Relaxed surfaces of CuSeGeAs (Pmn21)

Miller indices refer to the conventional cell with roughly a = 3.9 Å, b = 6.8 Å, c = 6.5 Å. A slab's termination, or an adsorbate's site, needn't be the most stable one. Unless it was free, the lattice is the bulk crystal's, which may come from another functional.

A (110) slab (8 As, 8 Cu, 8 Ge and 8 Se atoms), relaxed in r2SCAN:
32
Lattice="6.4887 0 0 0 7.8814 0 0 0 25.5239" pbc="T T F"
Se 0.64 3.652 6.901
As 0.867 7.608 7.088
Cu 2.848 3.627 7.575
Se 4.2 1.771 7.994
Ge 2.97 7.661 8.12
Cu 0.131 1.686 8.187
As 4.119 5.483 8.223
Ge 0.158 5.562 8.215
Cu 3.306 1.307 10.227
Se 0.849 1.5 10.476
Ge 3.36 5.358 10.551
As 0.869 5.552 10.593
As 4.12 3.218 11.532
Ge 0.127 3.445 11.627
Se 4.065 7.374 11.633
Cu 6.467 7.453 11.641
Ge 3.371 3.46 13.897
Cu 3.223 7.333 13.883
Se 0.821 7.412 13.891
As 0.875 3.687 13.991
As 4.114 1.353 14.931
Ge 0.115 1.547 14.973
Se 4.094 5.404 15.048
Cu 0.062 5.598 15.296
Ge 3.402 1.343 17.309
As 0.875 1.422 17.301
Cu 3.376 5.219 17.337
Ge 6.214 7.125 17.404
Se 0.956 5.134 17.53
Cu 6.092 3.278 17.949
As 4.111 7.178 18.435
Se 3.885 3.253 18.623

A (100) slab (6 As, 6 Cu, 6 Ge and 6 Se atoms), relaxed in r2SCAN:
24
Lattice="6.4887 0 0 0 6.8354 0 0 0 23.9489" pbc="T T F"
Se 0.813 0.463 6.67
As 4.078 2.691 7.022
Cu 2.948 0.73 7.564
Ge 6.271 2.222 7.759
Cu 0.079 6.49 8.827
Ge 3.386 3.895 9.005
As 0.883 4.096 8.993
Se 4.11 6.18 9.031
Se 0.84 0.572 10.941
Cu 3.249 0.466 10.991
As 4.141 2.648 11.003
Ge 0.143 2.87 11.021
Ge 3.387 3.965 12.928
As 0.897 4.187 12.946
Se 4.084 6.264 13.007
Cu 0.005 6.369 12.958
Se 0.866 0.655 14.918
Ge 0.142 2.941 14.943
As 4.127 2.739 14.956
Cu 3.323 0.346 15.122
Ge 3.027 4.613 16.19
Cu 6.192 6.106 16.385
As 0.833 4.145 16.927
Se 4.058 6.372 17.279

A (001) slab (4 As, 4 Cu, 4 Ge and 4 Se atoms), relaxed in r2SCAN with the first 8 atoms held:
16
Lattice="3.9236 0 0 0 6.8354 0 0 0 24.773" pbc="T T F"
Cu 0 0.528 10.314
Ge 1.962 4.022 10.467
As 0 2.697 11.214
Se 1.962 6.285 11.167
Cu 1.962 6.307 13.559
Ge 0 2.813 13.711
Se 0 0.55 14.411
As 1.962 4.138 14.459
Ge 0 3.038 6.829
Cu 1.962 6.401 7.759
Se 0 0.787 7.924
As 1.962 4.095 8.02
Cu 0 0.412 16.853
Ge 1.962 3.849 16.951
Se 1.962 6.141 17.691
As 0 2.639 17.797

A (011) slab (12 As, 12 Cu, 12 Ge and 12 Se atoms), relaxed in r2SCAN with the first 16 atoms held:
48
Lattice="7.8471 0 0 0 9.4247 0 0 0 27.473" pbc="T T F"
As 0 2.536 11.776
As 3.924 2.536 11.776
Cu 0 0.343 12.617
Cu 3.924 0.343 12.617
As 1.962 5.815 13.137
As 5.885 5.815 13.137
Ge 0 4.339 13.507
Ge 3.924 4.339 13.507
Se 1.962 0.148 13.977
Se 5.885 0.148 13.977
Ge 1.962 7.45 15.028
Ge 5.885 7.45 15.028
Se 0 3.18 15.573
Se 3.924 3.18 15.573
Cu 1.962 1.811 15.697
Cu 5.885 1.811 15.697
As 0.738 7.666 7.027
As 3.183 7.666 7.027
As 5.885 1.217 8.305
Cu 3.963 5.866 8.288
Cu 7.806 5.864 8.286
As 1.96 1.488 8.432
Ge 0.127 9.284 8.758
Ge 3.794 9.285 8.758
Se 5.885 5.022 9.243
Se 1.961 5.116 9.266
Ge 5.885 2.805 10.238
Ge 1.962 2.973 10.341
Cu 5.886 6.761 10.939
Se 0.006 8.155 10.892
Se 3.919 8.154 10.89
Cu 1.963 6.778 10.987
As 7.84 6.954 16.487
As 3.927 7.071 16.524
Cu 3.884 4.829 17.286
Cu 7.746 4.713 17.45
As 5.966 0.881 17.823
As 1.928 0.966 17.88
Ge 0.05 8.814 18.159
Ge 3.896 8.939 18.275
Se 1.96 4.561 18.725
Se 5.745 4.66 18.85
Ge 7.02 2.695 19.172
Cu 1.961 6.601 19.848
Cu 5.954 6.744 19.922
Ge 1.623 2.432 20.002
Se 3.927 7.821 20.345
Se 0.074 7.913 20.346

A (010) slab (12 As, 12 Cu, 12 Ge and 12 Se atoms), relaxed in r2SCAN:
48
Lattice="6.4887 0 0 0 11.7707 0 0 0 28.9115" pbc="T T F"
Se 4.286 0 6.992
Cu 0.024 0 7.816
Se 0.821 2.159 8.225
Se 0.821 9.611 8.225
Cu 3.027 1.375 8.319
Cu 3.027 10.396 8.319
Ge 0.188 5.885 10.07
As 4.078 5.885 10.246
As 4.087 1.996 10.342
As 4.087 9.775 10.342
Ge 0.118 2.011 10.488
Ge 0.118 9.76 10.488
Ge 3.341 0 11.628
Ge 3.289 4 11.607
Ge 3.289 7.77 11.607
As 0.846 0 11.773
As 0.798 4.025 11.751
As 0.798 7.746 11.751
Se 4.048 0 13.91
Se 4.039 3.915 13.89
Cu 6.416 3.924 13.948
Cu 6.416 7.847 13.948
Se 4.039 7.856 13.89
Cu 6.433 0 13.965
Cu 3.188 5.885 14.947
Se 0.795 1.97 15.022
Cu 3.172 1.961 14.963
Se 0.803 5.885 15.002
Se 0.795 9.8 15.022
Cu 3.172 9.809 14.963
As 4.09 5.885 17.138
As 4.043 1.86 17.161
As 4.043 9.91 17.161
Ge 0.045 1.885 17.305
Ge 0.096 5.885 17.283
Ge 0.045 9.886 17.305
Ge 3.363 3.874 18.424
Ge 3.363 7.896 18.424
As 0.843 3.889 18.569
As 0.843 7.881 18.569
As 0.834 0 18.666
Ge 3.432 0 18.841
Cu 6.271 4.51 20.592
Cu 6.271 7.26 20.592
Se 4.065 3.726 20.687
Se 4.065 8.045 20.687
Cu 3.268 5.885 21.096
Se 1.041 5.885 21.92
